Relaxed structures from a DFT study of hexafluorobutadiene adsorbed on Si(111), with one H on each top Si atom

They can include metastable forms and reference structures, such as a clean host or a free molecule. Learned potentials proposed many of the starting structures, and made any amorphous part.

A slab (C4F6H18Si54), relaxed in r2SCAN+rVV10 with the first 27 atoms held:
82
Lattice="11.531 0 0 -5.7655 9.9862 0 0 0 31" pbc="T T F"
H 1.922 1.11 5
H 5.766 1.11 5
H 9.609 1.11 5
H 0 4.438 5
H 3.844 4.438 5
H 7.687 4.438 5
H -1.922 7.767 5
H 1.922 7.767 5
H 5.766 7.767 5
Si 1.922 1.11 6.496
Si 5.766 1.11 6.496
Si 9.609 1.11 6.496
Si 0 4.438 6.496
Si 3.844 4.438 6.496
Si 7.687 4.438 6.496
Si -1.922 7.767 6.496
Si 1.922 7.767 6.496
Si 5.766 7.767 6.496
Si 0 0 7.28
Si 3.844 0 7.28
Si 7.687 0 7.28
Si -1.922 3.329 7.28
Si 1.922 3.329 7.28
Si 5.766 3.329 7.28
Si -3.844 6.657 7.28
Si 0 6.657 7.28
Si 3.844 6.657 7.28
Si 7.689 -0.001 9.63
Si -1.922 3.328 9.629
Si 1.922 3.329 9.63
Si 5.767 3.33 9.629
Si -3.845 6.657 9.628
Si 0.001 6.657 9.629
Si 3.844 6.657 9.631
Si -1.921 9.985 9.625
Si 5.764 9.985 9.63
Si 0.001 2.218 10.416
Si 3.845 2.217 10.409
Si 7.688 2.218 10.417
Si -1.922 5.548 10.413
Si 1.923 5.548 10.421
Si 5.766 5.548 10.42
Si -3.842 8.877 10.41
Si 0.001 8.877 10.412
Si 3.844 8.875 10.424
Si 0.001 2.215 12.768
Si 3.845 2.214 12.756
Si 7.689 2.218 12.769
Si -1.924 5.55 12.763
Si 1.923 5.55 12.775
Si 5.769 5.55 12.774
Si -3.841 8.877 12.758
Si 0 8.876 12.761
Si 3.845 8.874 12.78
Si 1.926 1.107 13.526
Si 5.766 1.108 13.526
Si 9.61 1.109 13.535
Si -0.002 4.437 13.519
Si 3.848 4.43 13.519
Si 7.69 4.436 13.532
Si -1.92 7.768 13.526
Si 1.916 7.77 13.537
Si 5.775 7.77 13.534
H 1.932 1.102 15.021
H 5.76 1.109 15.022
H 9.612 1.116 15.03
H -0.021 4.442 15.014
H 3.85 4.389 15.013
H 7.695 4.436 15.028
H -1.92 7.768 15.022
H 1.885 7.782 15.031
H 5.81 7.785 15.027
F 3.911 6.738 16.522
F 1.818 3.377 16.978
C 3.486 5.726 17.31
C 1.34 4.525 17.393
F 5.674 4.944 17.464
C 2.071 5.633 17.529
F 0.069 4.45 17.696
C 4.406 4.887 17.785
F 1.442 6.762 17.916
F 4.144 3.889 18.593

A slab (C4F6H18Si54), relaxed in r2SCAN+rVV10 with the first 27 atoms held:
82
Lattice="11.531 0 0 -5.7655 9.9862 0 0 0 31" pbc="T T F"
H 1.922 1.11 5
H 5.766 1.11 5
H 9.609 1.11 5
H 0 4.438 5
H 3.844 4.438 5
H 7.687 4.438 5
H -1.922 7.767 5
H 1.922 7.767 5
H 5.766 7.767 5
Si 1.922 1.11 6.496
Si 5.766 1.11 6.496
Si 9.609 1.11 6.496
Si 0 4.438 6.496
Si 3.844 4.438 6.496
Si 7.687 4.438 6.496
Si -1.922 7.767 6.496
Si 1.922 7.767 6.496
Si 5.766 7.767 6.496
Si 0 0 7.28
Si 3.844 0 7.28
Si 7.687 0 7.28
Si -1.922 3.329 7.28
Si 1.922 3.329 7.28
Si 5.766 3.329 7.28
Si -3.844 6.657 7.28
Si 0 6.657 7.28
Si 3.844 6.657 7.28
Si 0 0.001 9.631
Si 3.844 0 9.629
Si 7.689 0 9.628
Si -1.919 3.328 9.63
Si 1.921 3.329 9.63
Si 5.766 3.328 9.625
Si -3.842 6.659 9.63
Si 0.001 6.657 9.629
Si 3.843 6.659 9.629
Si 0.002 2.218 10.425
Si 3.845 2.22 10.412
Si 7.687 2.22 10.41
Si -1.921 5.547 10.417
Si 1.923 5.548 10.417
Si 5.766 5.546 10.409
Si -3.843 8.877 10.42
Si 0.002 8.877 10.413
Si 3.844 8.877 10.419
Si 0.002 2.217 12.78
Si 3.847 2.22 12.761
Si 7.687 2.22 12.758
Si -1.92 5.545 12.769
Si 1.923 5.548 12.769
Si 5.767 5.544 12.757
Si -3.842 8.88 12.775
Si 0.005 8.879 12.763
Si 3.842 8.88 12.773
Si 1.932 1.114 13.537
Si 5.768 1.111 13.526
Si 9.603 1.114 13.534
Si 0.003 4.438 13.535
Si 3.847 4.438 13.526
Si 7.687 4.437 13.526
Si -1.916 7.767 13.519
Si 1.923 7.766 13.532
Si 5.765 7.761 13.517
H 1.966 1.125 15.03
H 5.768 1.111 15.022
H 9.569 1.127 15.027
H 0.002 4.445 15.031
H 3.853 4.439 15.022
H 7.682 4.43 15.022
H 5.762 7.723 15.011
H -1.896 7.774 15.014
H 1.918 7.767 15.028
F -0.043 0.113 16.526
F -3.761 6.709 16.934
C 6.122 9.067 17.3
C -3.277 7.841 17.387
F 3.923 8.307 17.394
C -3.999 8.952 17.542
F -2.013 7.743 17.709
C 5.183 8.228 17.738
F 2.4 0.077 17.97
F 5.417 7.209 18.528

A slab (C4F6H18Si54), relaxed in r2SCAN+rVV10 with the first 27 atoms held:
82
Lattice="11.531 0 0 -5.7655 9.9862 0 0 0 31" pbc="T T F"
H 1.922 1.11 5
H 5.766 1.11 5
H 9.609 1.11 5
H 0 4.438 5
H 3.844 4.438 5
H 7.687 4.438 5
H -1.922 7.767 5
H 1.922 7.767 5
H 5.766 7.767 5
Si 1.922 1.11 6.496
Si 5.766 1.11 6.496
Si 9.609 1.11 6.496
Si 0 4.438 6.496
Si 3.844 4.438 6.496
Si 7.687 4.438 6.496
Si -1.922 7.767 6.496
Si 1.922 7.767 6.496
Si 5.766 7.767 6.496
Si 0 0 7.28
Si 3.844 0 7.28
Si 7.687 0 7.28
Si -1.922 3.329 7.28
Si 1.922 3.329 7.28
Si 5.766 3.329 7.28
Si -3.844 6.657 7.28
Si 0 6.657 7.28
Si 3.844 6.657 7.28
Si 0 -0.001 9.629
Si 7.687 0.001 9.631
Si 1.922 3.329 9.628
Si 5.768 3.327 9.631
Si 9.608 3.327 9.63
Si -3.844 6.657 9.629
Si 0 6.658 9.627
Si 3.843 6.657 9.628
Si -1.921 9.984 9.628
Si 0.001 2.219 10.414
Si 3.844 2.218 10.411
Si 7.688 2.217 10.429
Si -1.92 5.547 10.412
Si 1.922 5.548 10.414
Si 5.765 5.547 10.415
Si -3.843 8.876 10.416
Si 0.001 8.876 10.417
Si 3.844 8.875 10.414
Si 0.002 2.218 12.764
Si 3.844 2.215 12.759
Si 7.689 2.214 12.787
Si -1.918 5.549 12.761
Si 1.919 5.549 12.764
Si 5.766 5.549 12.767
Si -3.842 8.876 12.768
Si 0.001 8.876 12.769
Si 3.845 8.875 12.764
Si 1.924 1.109 13.528
Si 5.76 1.107 13.536
Si 9.619 1.104 13.535
Si 0.001 4.436 13.529
Si 3.842 4.434 13.515
Si 7.691 4.443 13.521
Si -1.92 7.765 13.529
Si 1.924 7.767 13.53
Si 5.766 7.767 13.53
H 1.927 1.114 15.024
H 5.729 1.097 15.03
H 9.649 1.088 15.027
H 0 4.437 15.024
H 3.826 4.425 15.009
H 7.696 4.48 15.015
H -1.921 7.759 15.025
H 1.927 7.764 15.026
H 5.766 7.77 15.026
F 7.76 2.12 16.581
F 5.641 5.479 16.951
C 7.33 3.151 17.338
C 5.173 4.337 17.396
F -2.02 3.957 17.459
C 5.914 3.24 17.558
F 3.903 4.409 17.699
C 8.245 4.013 17.783
F 5.296 2.116 17.974
F 7.977 5.033 18.561

A slab (C4F6H18Si54), relaxed in r2SCAN+rVV10 with the first 27 atoms held:
82
Lattice="11.531 0 0 -5.7655 9.9862 0 0 0 31" pbc="T T F"
H 1.922 1.11 5
H 5.766 1.11 5
H 9.609 1.11 5
H 0 4.438 5
H 3.844 4.438 5
H 7.687 4.438 5
H -1.922 7.767 5
H 1.922 7.767 5
H 5.766 7.767 5
Si 1.922 1.11 6.496
Si 5.766 1.11 6.496
Si 9.609 1.11 6.496
Si 0 4.438 6.496
Si 3.844 4.438 6.496
Si 7.687 4.438 6.496
Si -1.922 7.767 6.496
Si 1.922 7.767 6.496
Si 5.766 7.767 6.496
Si 0 0 7.28
Si 3.844 0 7.28
Si 7.687 0 7.28
Si -1.922 3.329 7.28
Si 1.922 3.329 7.28
Si 5.766 3.329 7.28
Si -3.844 6.657 7.28
Si 0 6.657 7.28
Si 3.844 6.657 7.28
Si 0.002 -0.001 9.627
Si 7.687 0 9.631
Si 1.921 3.326 9.626
Si 5.767 3.328 9.63
Si 9.608 3.328 9.63
Si -3.844 6.657 9.629
Si 0 6.658 9.63
Si 3.845 6.656 9.629
Si -1.92 9.984 9.63
Si 0 2.217 10.413
Si 3.843 2.219 10.411
Si 7.688 2.218 10.422
Si -1.921 5.547 10.416
Si 1.922 5.544 10.409
Si 5.766 5.546 10.418
Si -3.842 8.875 10.417
Si 0.002 8.876 10.425
Si 3.847 8.877 10.411
Si -0.001 2.214 12.762
Si 3.842 2.218 12.76
Si 7.686 2.216 12.776
Si -1.922 5.547 12.768
Si 1.923 5.54 12.756
Si 5.766 5.546 12.77
Si -3.841 8.876 12.769
Si 0.004 8.877 12.781
Si 3.851 8.878 12.76
Si 1.923 1.11 13.529
Si 5.759 1.113 13.536
Si 9.611 1.107 13.534
Si 0 4.433 13.521
Si 3.843 4.435 13.527
Si 7.689 4.437 13.534
Si -1.92 7.765 13.533
Si 1.935 7.758 13.51
Si 5.768 7.765 13.53
H 1.925 1.113 15.024
H 5.729 1.133 15.029
H 9.628 1.105 15.028
H -0.001 4.425 15.016
H 3.836 4.436 15.023
H 7.692 4.442 15.03
H 1.976 7.722 15.002
H -1.93 7.766 15.029
H 5.761 7.769 15.026
F 1.727 9.918 16.594
F 1.117 5.992 17.013
F -1.028 6.261 17.244
C 0.14 6.848 17.192
C 0.322 8.162 17.338
C 1.596 8.824 17.374
F -0.768 8.944 17.466
F 3.832 9.012 18.005
C 2.657 8.44 18.084
F 2.654 7.43 18.92
